Relaxed structures from a DFT study of the aqueous cleavage of the B-O bond of B(OH)2-OB(OH)2 (a cluster model of B2O3) by water; 3 further explicit waters

They can include metastable forms and fragments. Learned potentials proposed many of the starting structures.

The reactants' complex (2 B, 12 H and 9 O atoms, singlet), relaxed in B3LYP-D4 in a continuum of water:
23
pbc="F F F"
O 0.005 -1.203 3.325
B -0.395 -0.192 2.501
O -1.064 0.869 3.055
O -0.112 -0.282 1.155
B -0.391 0.567 0.103
O 0.015 0.183 -1.147
O -1.049 1.736 0.338
O -1.519 3.349 -1.759
O 1.341 -3.06 1.732
O 1.192 -2.244 -0.997
O -0.191 1.664 -3.458
H 0.48 -1.907 2.824
H -1.299 1.529 2.378
H 0.475 -0.7 -1.135
H -1.23 2.313 -0.453
H -1.082 2.839 -2.486
H -2.459 3.377 -1.998
H 2.274 -3.126 1.992
H 1 -3.965 1.82
H 2.097 -2.29 -1.34
H 1.261 -2.517 -0.055
H -0.036 1.08 -2.679
H 0.688 1.979 -3.718

The products' complex (2 B, 12 H and 9 O atoms, singlet), relaxed in B3LYP-D4 in a continuum of water:
23
pbc="F F F"
O -0.314 -0.504 0.393
B 0.532 0.548 0.128
O 0.453 1.051 -1.149
O 1.407 1.096 1.019
B -2.036 -0.951 -2.67
O -2.892 -1.434 -3.641
O -2.031 -1.539 -1.434
O 2.066 3.136 -1.763
O 1.469 0.074 3.523
O -0.467 -1.76 2.826
O -1.248 0.103 -3.043
H -0.308 -0.901 1.294
H 1.059 1.812 -1.34
H -3.427 -2.178 -3.328
H -1.398 -1.147 -0.784
H 0.819 -0.657 3.419
H 1.83 3.929 -1.255
H 1.425 0.695 1.926
H 2.311 -0.362 3.725
H -1.341 -1.705 3.244
H -0.264 -2.709 2.782
H 2.991 2.965 -1.526
H -0.636 0.438 -2.344

An intermediate (2 B, 12 H and 9 O atoms, singlet), relaxed in B3LYP-D4 in a continuum of water:
23
pbc="F F F"
O 1.871 -1.337 1.681
B 1.652 -0.238 0.883
O 2.096 1.001 1.292
O 0.981 -0.435 -0.288
B 0.447 0.599 -1.182
O 1.283 1.771 -1.151
O 0.207 0.107 -2.504
O -0.489 -2.754 -0.583
O -0.679 2.056 1.839
O -2.581 -1.013 -0.516
O -0.965 1.031 -0.588
H 2.378 -1.128 2.479
H 1.954 1.642 0.56
H 0.911 2.511 -1.65
H -0.262 -0.74 -2.502
H -0.395 -3.32 0.199
H 0.139 -2.008 -0.439
H -1.63 0.264 -0.567
H -1.217 1.62 2.519
H -1.922 -1.753 -0.555
H -3.117 -1.101 -1.32
H -0.904 1.409 0.342
H 0.241 1.815 2.052

An intermediate (2 B, 12 H and 9 O atoms, singlet), relaxed in B3LYP-D4 in a continuum of water:
23
pbc="F F F"
O -0.979 -2.523 1.946
B -0.834 -1.156 1.939
O -1.433 -0.404 2.93
O -0.118 -0.483 0.994
B 0.458 -1.031 -0.269
O -0.449 -0.815 -1.403
O 0.76 -2.448 -0.041
O 1.24 2.162 -0.97
O -0.667 1.577 -2.598
O 1.685 -0.265 -0.618
O -0.011 2.23 1.281
H -0.43 -2.882 1.21
H -1.906 -0.948 3.576
H -1.3 -1.249 -1.25
H 0.921 -2.91 -0.875
H 0.515 2.089 -1.685
H 0.741 2.364 -0.102
H -0.651 0.649 -2.228
H -0.417 1.493 -3.531
H 1.515 1.144 -0.828
H 2.391 -0.431 0.023
H -0.121 1.244 1.247
H -0.909 2.593 1.251

An intermediate (2 B, 12 H and 9 O atoms, singlet), relaxed in B3LYP-D4 in a continuum of water:
23
pbc="F F F"
O 2.628 -0.09 -1.404
B 1.349 0.353 -1.266
O 0.991 1.529 -1.838
O 0.439 -0.435 -0.543
B 0.735 -1.67 0.513
O 0.833 -1.09 1.826
O -0.424 -2.498 0.471
O -1.46 2.75 -1.506
O -1.374 0.401 2.498
O 1.96 -2.231 -0.022
O -1.904 0.391 -0.172
H 2.711 -0.961 -0.943
H 0.082 1.876 -1.687
H 1.635 -0.557 1.93
H -0.466 -3.007 -0.35
H -1.958 -0.138 3.053
H -1.948 2.916 -2.329
H -0.574 -0.161 2.339
H -1.87 0.483 0.814
H -1.398 3.614 -1.067
H 2.463 -2.694 0.664
H -0.543 -0.082 -0.437
H -1.908 1.302 -0.543
